Relaxed surfaces of V2GaC (P63/mmc)

Miller indices refer to the conventional cell with roughly a = 2.9 Å, c = 12.8 Å. A slab's termination, or an adsorbate's site, needn't be the most stable one. Unless it was free, the lattice is the bulk crystal's, which may come from another functional.

A (0001) slab with CO added as an adsorbate (C15Ga14OV28), relaxed in RPBE with the first 28 atoms held:
58
Lattice="-1.4771 7.6753 0 -7.3855 2.5584 0 0 0 25.3857" pbc="T T F"
Ga -1.477 0.853 5.987
Ga -5.908 3.411 5.987
Ga -2.954 3.411 5.987
Ga -7.386 5.97 5.987
Ga -4.431 5.97 5.987
Ga -1.477 5.97 5.987
Ga -5.908 8.528 5.987
V -2.954 1.706 8.173
V -7.386 4.264 8.173
V -4.431 4.264 8.173
V -1.477 4.264 8.173
V -5.908 6.822 8.173
V -2.954 6.822 8.173
V -7.386 9.381 8.173
C 0 0 9.272
C -4.431 2.558 9.272
C -1.477 2.558 9.272
C -5.908 5.117 9.272
C -2.954 5.117 9.272
C -7.386 7.675 9.272
C -4.431 7.675 9.272
V -1.477 0.853 10.372
V -5.908 3.411 10.372
V -2.954 3.411 10.372
V -7.386 5.97 10.372
V -4.431 5.97 10.372
V -1.477 5.97 10.372
V -5.908 8.528 10.372
Ga -2.948 1.704 12.51
Ga -7.385 4.259 12.505
Ga -4.437 4.267 12.509
Ga -1.487 4.267 12.502
Ga -5.898 6.826 12.502
Ga -2.954 6.824 12.506
Ga -7.385 9.378 12.51
V -2.959 3.425 14.647
V -7.383 5.976 14.621
V -1.456 0.843 14.661
V -5.922 3.397 14.662
V -4.432 5.987 14.654
V -1.489 5.958 14.661
V -5.898 8.523 14.657
C -1.473 2.567 15.729
C -5.91 5.121 15.737
C -4.432 2.556 15.768
C -2.947 5.124 15.793
C -7.387 7.677 15.761
C -4.439 7.676 15.794
C -1.479 7.673 15.814
V -2.945 1.716 16.794
V -4.419 4.262 16.792
V -2.976 6.831 16.817
V -7.38 9.374 16.807
V -1.431 4.221 16.862
V -7.381 4.383 16.882
V -5.968 6.786 16.864
C -7.395 5.781 18.188
O -7.407 6.986 18.639

A (0001) slab with CO added as an adsorbate (C15Ga14OV28), relaxed in RPBE with the first 28 atoms held:
58
Lattice="-1.4771 7.6753 0 -7.3855 2.5584 0 0 0 25.3857" pbc="T T F"
Ga -1.477 0.853 5.987
Ga -5.908 3.411 5.987
Ga -2.954 3.411 5.987
Ga -7.386 5.97 5.987
Ga -4.431 5.97 5.987
Ga -1.477 5.97 5.987
Ga -5.908 8.528 5.987
V -2.954 1.706 8.173
V -7.386 4.264 8.173
V -4.431 4.264 8.173
V -1.477 4.264 8.173
V -5.908 6.822 8.173
V -2.954 6.822 8.173
V -7.386 9.381 8.173
C 0 0 9.272
C -4.431 2.558 9.272
C -1.477 2.558 9.272
C -5.908 5.117 9.272
C -2.954 5.117 9.272
C -7.386 7.675 9.272
C -4.431 7.675 9.272
V -1.477 0.853 10.372
V -5.908 3.411 10.372
V -2.954 3.411 10.372
V -7.386 5.97 10.372
V -4.431 5.97 10.372
V -1.477 5.97 10.372
V -5.908 8.528 10.372
Ga -2.966 1.709 12.502
Ga -7.382 4.265 12.502
Ga -4.423 4.276 12.505
Ga -1.469 4.25 12.502
Ga -5.908 6.823 12.514
Ga -2.959 6.817 12.503
Ga -7.38 9.379 12.506
V -1.499 0.863 14.63
V -5.878 3.423 14.648
V -1.475 5.941 14.642
V -2.947 3.416 14.655
V -7.376 5.951 14.664
V -4.424 5.974 14.669
V -5.92 8.534 14.674
C -0.007 0.003 15.638
C -4.424 2.567 15.797
C -1.478 2.551 15.778
C -5.9 5.109 15.794
C -2.941 5.119 15.788
C -7.39 7.666 15.786
C -4.436 7.683 15.785
V -2.955 1.711 16.81
V -7.388 4.203 16.821
V -1.467 4.25 16.811
V -4.409 4.276 16.819
V -5.916 6.815 16.81
V -2.908 6.856 16.82
V -7.459 9.422 16.847
C -8.628 10.087 18.21
O -0.83 0.473 18.567

A (0001) slab with CO added as an adsorbate (C15Ga14OV28), relaxed in RPBE with the first 28 atoms held:
58
Lattice="-1.4771 7.6753 0 -7.3855 2.5584 0 0 0 25.3857" pbc="T T F"
Ga -1.477 0.853 5.987
Ga -5.908 3.411 5.987
Ga -2.954 3.411 5.987
Ga -7.386 5.97 5.987
Ga -4.431 5.97 5.987
Ga -1.477 5.97 5.987
Ga -5.908 8.528 5.987
V -2.954 1.706 8.173
V -7.386 4.264 8.173
V -4.431 4.264 8.173
V -1.477 4.264 8.173
V -5.908 6.822 8.173
V -2.954 6.822 8.173
V -7.386 9.381 8.173
C 0 0 9.272
C -4.431 2.558 9.272
C -1.477 2.558 9.272
C -5.908 5.117 9.272
C -2.954 5.117 9.272
C -7.386 7.675 9.272
C -4.431 7.675 9.272
V -1.477 0.853 10.372
V -5.908 3.411 10.372
V -2.954 3.411 10.372
V -7.386 5.97 10.372
V -4.431 5.97 10.372
V -1.477 5.97 10.372
V -5.908 8.528 10.372
Ga -2.958 1.706 12.503
Ga -7.386 4.264 12.505
Ga -4.432 4.267 12.5
Ga -1.479 4.262 12.5
Ga -5.906 6.825 12.503
Ga -2.951 6.822 12.5
Ga -7.384 9.377 12.503
V -1.484 0.85 14.648
V -5.903 3.407 14.648
V -7.385 5.977 14.648
V -2.959 3.414 14.651
V -4.426 5.972 14.651
V -1.477 5.964 14.651
V -5.908 8.528 14.657
C -4.433 2.559 15.783
C -1.48 2.562 15.761
C -5.904 5.118 15.761
C -2.954 5.117 15.778
C -7.385 7.674 15.783
C -4.43 7.676 15.783
C -1.479 7.671 15.761
V -2.949 1.711 16.807
V -7.386 4.264 16.817
V -4.433 4.269 16.805
V -1.481 4.26 16.805
V -5.906 6.816 16.807
V -2.949 6.821 16.805
V -7.393 9.382 16.807
C -7.386 4.264 18.796
O -7.386 4.264 19.966
